Relaxed structures: I-42d MgGeAs2(100) on P4/nmm ThOSe(001)

1 cell of MgGeAs2(100) on 4 of ThOSe(001), with [010] along [110]; the film is strained by +3.0% and −4.1% in the plane and +0.7% along its normal. The learned potential PET-MAD placed the film on the substrate, for up to three pairs of terminations. DFT then relaxed up to 6 Å on each side of the interface, with the rest of the substrate held and the rest of the film rigid, and the same atoms of each slab alone.

The interface (32 As, 16 Ge, 16 Mg, 32 O, 32 Se and 32 Th atoms), relaxed in r2SCAN+rVV10:
160
Lattice="4.0301 4.0301 0 -8.0601 8.0601 0 0 0 64.8" pbc="T T F"
Se -2.018 4.033 6.609
Se 2.012 4.033 6.609
Se -6.048 8.063 6.609
Se -2.018 8.063 6.609
Th 0 2.014 7.894
Th -4.03 6.044 7.894
Th 0 6.044 7.894
Th -4.03 10.074 7.894
O -2.012 2.016 9.189
O -4.027 4.029 9.188
O 0.004 4.029 9.188
O -6.042 6.046 9.189
O -2.012 6.046 9.189
O -8.057 8.059 9.188
O -4.027 8.059 9.188
O -6.042 10.076 9.189
Th -2.015 4.032 10.51
Th 2.015 4.032 10.51
Th -6.045 8.062 10.51
Th -2.015 8.062 10.51
Se 0 2.015 11.718
Se -4.03 6.045 11.718
Se 0 6.045 11.718
Se -4.03 10.075 11.718
Se -2.015 4.03 13.66
Se 2.015 4.03 13.66
Se -6.045 8.06 13.66
Se -2.015 8.06 13.66
Th 0 2.015 14.884
Th -4.03 6.045 14.884
Th 0 6.045 14.884
Th -4.03 10.075 14.884
O 0 0 16.21
O -2.015 2.015 16.21
O 2.015 2.015 16.21
O -4.03 4.03 16.21
O 0 4.03 16.21
O -6.045 6.045 16.21
O -2.015 6.045 16.21
O -4.03 8.06 16.21
Th -2.015 4.03 17.536
Th 2.015 4.03 17.536
Th -6.045 8.06 17.536
Th -2.015 8.06 17.536
Se 0 2.015 18.759
Se -4.03 6.045 18.759
Se 0 6.045 18.759
Se -4.03 10.075 18.759
Se -2.015 4.03 20.702
Se 2.015 4.03 20.702
Se -6.045 8.06 20.702
Se -2.015 8.06 20.702
Th 0 2.015 21.925
Th -4.03 6.045 21.925
Th 0 6.045 21.925
Th -4.03 10.075 21.925
O 0 0 23.251
O -2.015 2.015 23.251
O 2.015 2.015 23.251
O -4.03 4.03 23.251
O 0 4.03 23.251
O -6.045 6.045 23.251
O -2.015 6.045 23.251
O -4.03 8.06 23.251
Th -2.015 4.03 24.578
Th 2.015 4.03 24.578
Th -6.045 8.06 24.578
Th -2.015 8.06 24.578
Se 0 2.015 25.801
Se -4.03 6.045 25.801
Se 0 6.045 25.801
Se -4.03 10.075 25.801
Se -2.015 4.03 27.743
Se 2.015 4.03 27.743
Se -6.045 8.06 27.743
Se -2.015 8.06 27.743
Th -4.022 6.036 28.93
Th -4.028 10.088 28.929
Th -0.003 2.02 28.976
Th -0.018 6.03 29.01
O -2.091 6.056 30.247
O -0.018 3.999 30.269
O -4.047 4.074 30.301
O 2.015 6.042 30.297
O -6.028 6.057 30.31
O -8.028 8.029 30.275
O -4.018 8.084 30.31
O -5.982 10.063 30.27
Th 2.013 4.025 31.617
Th -6.037 8.068 31.555
Th -2.03 8.06 31.565
Th -2.039 3.99 31.651
Se -0.193 6.041 32.685
Se 0.169 1.946 32.816
Se -3.998 6.165 33.077
Se -3.907 10.102 33.075
As 1.862 4.482 34.639
As -2.184 2.993 34.747
Mg -3.251 7.228 35.598
Mg -4.07 11.427 35.634
Ge -0.421 7.287 35.909
Ge -0.022 3.641 36.017
As 0.405 1.469 37.089
As -4.045 5.328 37.152
As -3.835 9.373 37.244
As -0.018 5.496 37.526
Mg 2.292 5.464 38.669
Ge -5.833 9.485 38.683
Ge -1.867 9.512 38.684
Mg -2.138 5.444 38.837
As -5.884 7.48 40.043
As 2.088 3.368 40.201
As -1.771 7.558 40.199
As -1.857 3.449 40.352
Ge 0.163 3.44 41.699
Mg -3.882 7.492 41.696
Ge 0.153 7.489 41.697
Mg -3.858 11.497 41.693
As 0.161 5.465 43.037
As 0.244 1.513 43.193
As -3.957 5.383 43.195
As -3.872 9.494 43.346
Mg -1.843 5.452 44.687
Mg 2.163 5.476 44.69
Ge -5.892 9.504 44.691
Ge -1.852 9.485 44.693
As -5.884 7.48 46.031
As 2.088 3.368 46.189
As -1.771 7.558 46.187
As -1.857 3.449 46.34
Ge 0.163 3.44 47.686
Mg -3.882 7.492 47.684
Ge 0.153 7.489 47.685
Mg -3.858 11.497 47.681
As 0.161 5.465 49.024
As 0.244 1.513 49.18
As -3.957 5.383 49.182
As -3.872 9.494 49.334
Mg -1.843 5.452 50.674
Mg 2.163 5.476 50.677
Ge -5.892 9.504 50.679
Ge -1.852 9.485 50.68
As -5.884 7.48 52.018
As 2.088 3.368 52.176
As -1.771 7.558 52.174
As -1.857 3.449 52.327
Mg -3.831 11.71 53.557
Ge 0.126 3.419 53.707
Mg -3.89 7.4 53.699
Ge 0.171 7.468 53.681
As -3.799 9.655 54.988
As 0.165 5.446 55.113
As 0.393 1.566 55.275
As -3.997 5.241 55.284
Mg 2.334 4.48 56.25
Mg -1.977 6.188 56.475
Ge -2.006 9.716 56.594
Ge -5.58 9.887 56.622
As -5.26 7.805 57.985
As -2.796 7.95 58.217

The strained slab of I-42d MgGeAs2(100) alone (32 As, 16 Ge and 16 Mg atoms), relaxed in r2SCAN+rVV10:
64
Lattice="4.0301 4.0301 0 -8.0601 8.0601 0 0 0 38.4" pbc="T T F"
As 1.694 4.394 7.182
As -2.166 2.831 7.422
Ge -0.054 3.598 8.806
Ge -0.267 7.202 8.758
Mg 3.476 3.578 8.892
Mg -2.94 7.331 9.088
As 0.328 1.562 10.144
As -4.027 5.26 10.115
As -3.88 9.493 10.271
As -0.031 5.418 10.382
Mg 2.198 5.488 11.683
Ge -5.893 9.478 11.703
Ge -1.853 9.531 11.677
Mg -2.09 5.426 11.814
As -5.902 7.483 13.053
As 2.07 3.371 13.211
As -1.789 7.561 13.209
As -1.874 3.452 13.362
Ge 0.146 3.443 14.709
Mg -3.9 7.495 14.706
Ge 0.135 7.492 14.707
Mg -3.876 11.5 14.703
As 0.144 5.468 16.047
As 0.226 1.516 16.203
As -3.975 5.386 16.205
As -3.89 9.497 16.356
Mg -1.861 5.455 17.697
Mg 2.145 5.479 17.7
Ge -5.91 9.507 17.701
Ge -1.869 9.488 17.702
As -5.902 7.483 19.04
As 2.07 3.371 19.198
As -1.789 7.561 19.196
As -1.874 3.452 19.35
Ge 0.146 3.443 20.696
Mg -3.9 7.495 20.693
Ge 0.135 7.492 20.695
Mg -3.876 11.5 20.69
As 0.144 5.468 22.034
As 0.226 1.516 22.19
As -3.975 5.386 22.192
As -3.89 9.497 22.343
Mg -1.861 5.455 23.684
Mg 2.145 5.479 23.687
Ge -5.91 9.507 23.688
Ge -1.869 9.488 23.69
As -5.902 7.483 25.028
As 2.07 3.371 25.186
As -1.789 7.561 25.184
As -1.874 3.452 25.337
Mg -3.848 11.713 26.567
Ge 0.109 3.422 26.717
Mg -3.908 7.403 26.708
Ge 0.153 7.471 26.691
As -3.817 9.659 27.998
As 0.147 5.449 28.122
As 0.376 1.569 28.285
As -4.014 5.244 28.293
Mg 2.316 4.483 29.26
Mg -1.995 6.191 29.485
Ge -2.023 9.719 29.604
Ge -5.598 9.89 29.632
As -5.278 7.808 30.995
As -2.813 7.953 31.227

The interface (32 As, 16 Ge, 16 Mg, 32 O, 32 Se and 32 Th atoms), relaxed in r2SCAN+rVV10:
160
Lattice="4.0301 4.0301 0 -8.0601 8.0601 0 0 0 64.8" pbc="T T F"
Se -2.018 4.033 6.806
Se 2.012 4.033 6.806
Se -6.048 8.063 6.806
Se -2.018 8.063 6.806
Th 0 2.014 8.09
Th -4.03 6.044 8.09
Th 0 6.044 8.09
Th -4.03 10.074 8.09
O -2.012 2.016 9.385
O -4.027 4.029 9.384
O 0.004 4.029 9.384
O -6.042 6.046 9.385
O -2.012 6.046 9.385
O -8.057 8.059 9.384
O -4.027 8.059 9.384
O -6.042 10.076 9.385
Th -2.015 4.032 10.707
Th 2.015 4.032 10.707
Th -6.045 8.062 10.707
Th -2.015 8.062 10.707
Se 0 2.015 11.915
Se -4.03 6.045 11.915
Se 0 6.045 11.915
Se -4.03 10.075 11.915
Se -2.015 4.03 13.857
Se 2.015 4.03 13.857
Se -6.045 8.06 13.857
Se -2.015 8.06 13.857
Th 0 2.015 15.08
Th -4.03 6.045 15.08
Th 0 6.045 15.08
Th -4.03 10.075 15.08
O 0 0 16.406
O -2.015 2.015 16.406
O 2.015 2.015 16.406
O -4.03 4.03 16.406
O 0 4.03 16.406
O -6.045 6.045 16.406
O -2.015 6.045 16.406
O -4.03 8.06 16.406
Th -2.015 4.03 17.733
Th 2.015 4.03 17.733
Th -6.045 8.06 17.733
Th -2.015 8.06 17.733
Se 0 2.015 18.956
Se -4.03 6.045 18.956
Se 0 6.045 18.956
Se -4.03 10.075 18.956
Se -2.015 4.03 20.898
Se 2.015 4.03 20.898
Se -6.045 8.06 20.898
Se -2.015 8.06 20.898
Th 0 2.015 22.122
Th -4.03 6.045 22.122
Th 0 6.045 22.122
Th -4.03 10.075 22.122
O 0 0 23.448
O -2.015 2.015 23.448
O 2.015 2.015 23.448
O -4.03 4.03 23.448
O 0 4.03 23.448
O -6.045 6.045 23.448
O -2.015 6.045 23.448
O -4.03 8.06 23.448
Th -2.015 4.03 24.774
Th 2.015 4.03 24.774
Th -6.045 8.06 24.774
Th -2.015 8.06 24.774
Se 0 2.015 25.998
Se -4.03 6.045 25.998
Se 0 6.045 25.998
Se -4.03 10.075 25.998
Se -2.015 4.03 27.94
Se 2.015 4.03 27.94
Se -6.045 8.06 27.94
Se -2.015 8.06 27.94
Th -0.006 2.019 29.142
Th -4.034 6.042 29.166
Th 0.007 6.055 29.176
Th -4.028 10.067 29.157
O -1.999 2.021 30.442
O 2.007 2.01 30.488
O -4.029 4.048 30.498
O 0.005 4.033 30.47
O -2.023 6.051 30.539
O -4.036 8.049 30.488
O -2.022 10.071 30.471
O -4.032 12.086 30.466
Th -1.989 4.026 31.83
Th 2.022 4.031 31.775
Th -6.068 8.068 31.797
Th -2.022 8.065 31.814
Se -0.038 2.008 33.033
Se 0.113 6.037 32.996
Se -4.038 10.077 33.03
Se -4.122 6.065 33.076
Mg 2.007 6.034 34.893
Ge -1.953 9.959 34.946
As -1.992 7.669 35.144
As -1.934 4.471 35.277
As -6.112 8.262 35.275
As 2.015 3.556 35.426
Ge -0.054 4 36.747
Mg -3.983 3.988 36.812
Ge 4.011 4.047 36.794
Mg -3.962 8.051 36.826
As -0.029 2.012 38.156
As -0.065 5.904 38.308
As -3.921 10.175 38.286
As -4.038 6.02 38.45
Mg 2.006 2.009 39.793
Ge -2.008 6.018 39.796
Mg 2.03 6.014 39.79
Ge -2.019 10.067 39.795
As -2.01 8.043 41.134
As -1.928 4.091 41.29
As -6.129 7.961 41.292
As 2.017 4.012 41.443
Ge -0.004 4.022 42.788
Mg -4.015 8.029 42.784
Mg -0.009 8.054 42.787
Ge -4.023 12.063 42.79
As 0.005 1.998 44.128
As -0.084 5.946 44.286
As -3.943 10.136 44.284
As -4.028 6.027 44.437
Mg 2.006 2.009 45.781
Ge -2.008 6.018 45.783
Mg 2.03 6.014 45.778
Ge -2.019 10.067 45.782
As -2.01 8.043 47.122
As -1.928 4.091 47.278
As -6.129 7.961 47.28
As 2.017 4.012 47.431
Ge -0.004 4.022 48.776
Mg -4.015 8.029 48.772
Mg -0.009 8.054 48.775
Ge -4.023 12.063 48.777
As 0.005 1.998 50.115
As -0.084 5.946 50.273
As -3.943 10.136 50.271
As -4.028 6.027 50.425
Mg 2.006 2.009 51.768
Ge -2.008 6.018 51.771
Mg 2.03 6.014 51.765
Ge -2.019 10.067 51.77
As -1.991 8.055 53.135
As -1.978 4.072 53.195
As -6.12 7.967 53.333
As 1.971 4.001 53.387
Ge -0.071 3.971 54.672
Ge 3.955 3.966 54.799
Mg -3.989 4.093 54.818
Mg -3.935 8.211 54.858
As -0.467 2.035 56.137
As -0.453 5.886 56.208
As -2.967 6.058 56.299
As -3.6 10.302 56.439
Mg -6.066 9.969 56.696
Ge -1.84 4.826 57.96

The strained slab of I-42d MgGeAs2(100) alone (32 As, 16 Ge and 16 Mg atoms), relaxed in r2SCAN+rVV10:
64
Lattice="4.0301 4.0301 0 -8.0601 8.0601 0 0 0 38.4" pbc="T T F"
Ge -3.465 10.224 7.141
Mg -1.916 1.966 8.254
As -1.781 4.424 8.546
As -1.977 9.126 8.611
As -6.196 7.59 8.75
As 2.041 3.554 8.858
Mg -3.873 4.088 10.125
Mg -3.913 8.061 10.147
Ge -0.062 3.948 10.192
Ge -4.072 11.989 10.315
As -0.014 1.953 11.595
As -0.081 5.96 11.654
As -4.015 6.041 11.84
As -3.966 10.072 11.773
Mg 2.004 2.01 13.207
Ge -2.01 6.019 13.21
Mg 2.028 6.015 13.204
Ge -2.021 10.068 13.208
As -2.012 8.044 14.548
As -1.93 4.092 14.704
As -6.131 7.962 14.706
As 2.015 4.013 14.857
Ge -0.006 4.023 16.202
Mg -4.017 8.03 16.198
Mg -0.011 8.055 16.2
Ge -4.025 12.064 16.203
As 0.003 1.999 17.541
As -0.086 5.947 17.7
As -3.945 10.137 17.697
As -4.031 6.028 17.851
Mg 2.004 2.01 19.194
Ge -2.01 6.019 19.197
Mg 2.028 6.015 19.191
Ge -2.021 10.068 19.195
As -2.012 8.044 20.535
As -1.93 4.092 20.691
As -6.131 7.962 20.693
As 2.015 4.013 20.844
Ge -0.006 4.023 22.189
Mg -4.017 8.03 22.185
Mg -0.011 8.055 22.188
Ge -4.025 12.064 22.191
As 0.003 1.999 23.529
As -0.086 5.947 23.687
As -3.945 10.137 23.685
As -4.031 6.028 23.838
Mg 2.004 2.01 25.182
Ge -2.01 6.019 25.184
Mg 2.028 6.015 25.179
Ge -2.021 10.068 25.183
As -1.993 8.056 26.549
As -1.98 4.073 26.608
As -6.122 7.968 26.746
As 1.969 4.002 26.8
Ge -0.073 3.972 28.086
Ge 3.952 3.968 28.213
Mg -3.991 4.095 28.231
Mg -3.937 8.212 28.271
As -0.469 2.036 29.55
As -0.455 5.887 29.622
As -2.969 6.059 29.713
As -3.602 10.303 29.852
Mg -6.068 9.97 30.109
Ge -1.842 4.827 31.374
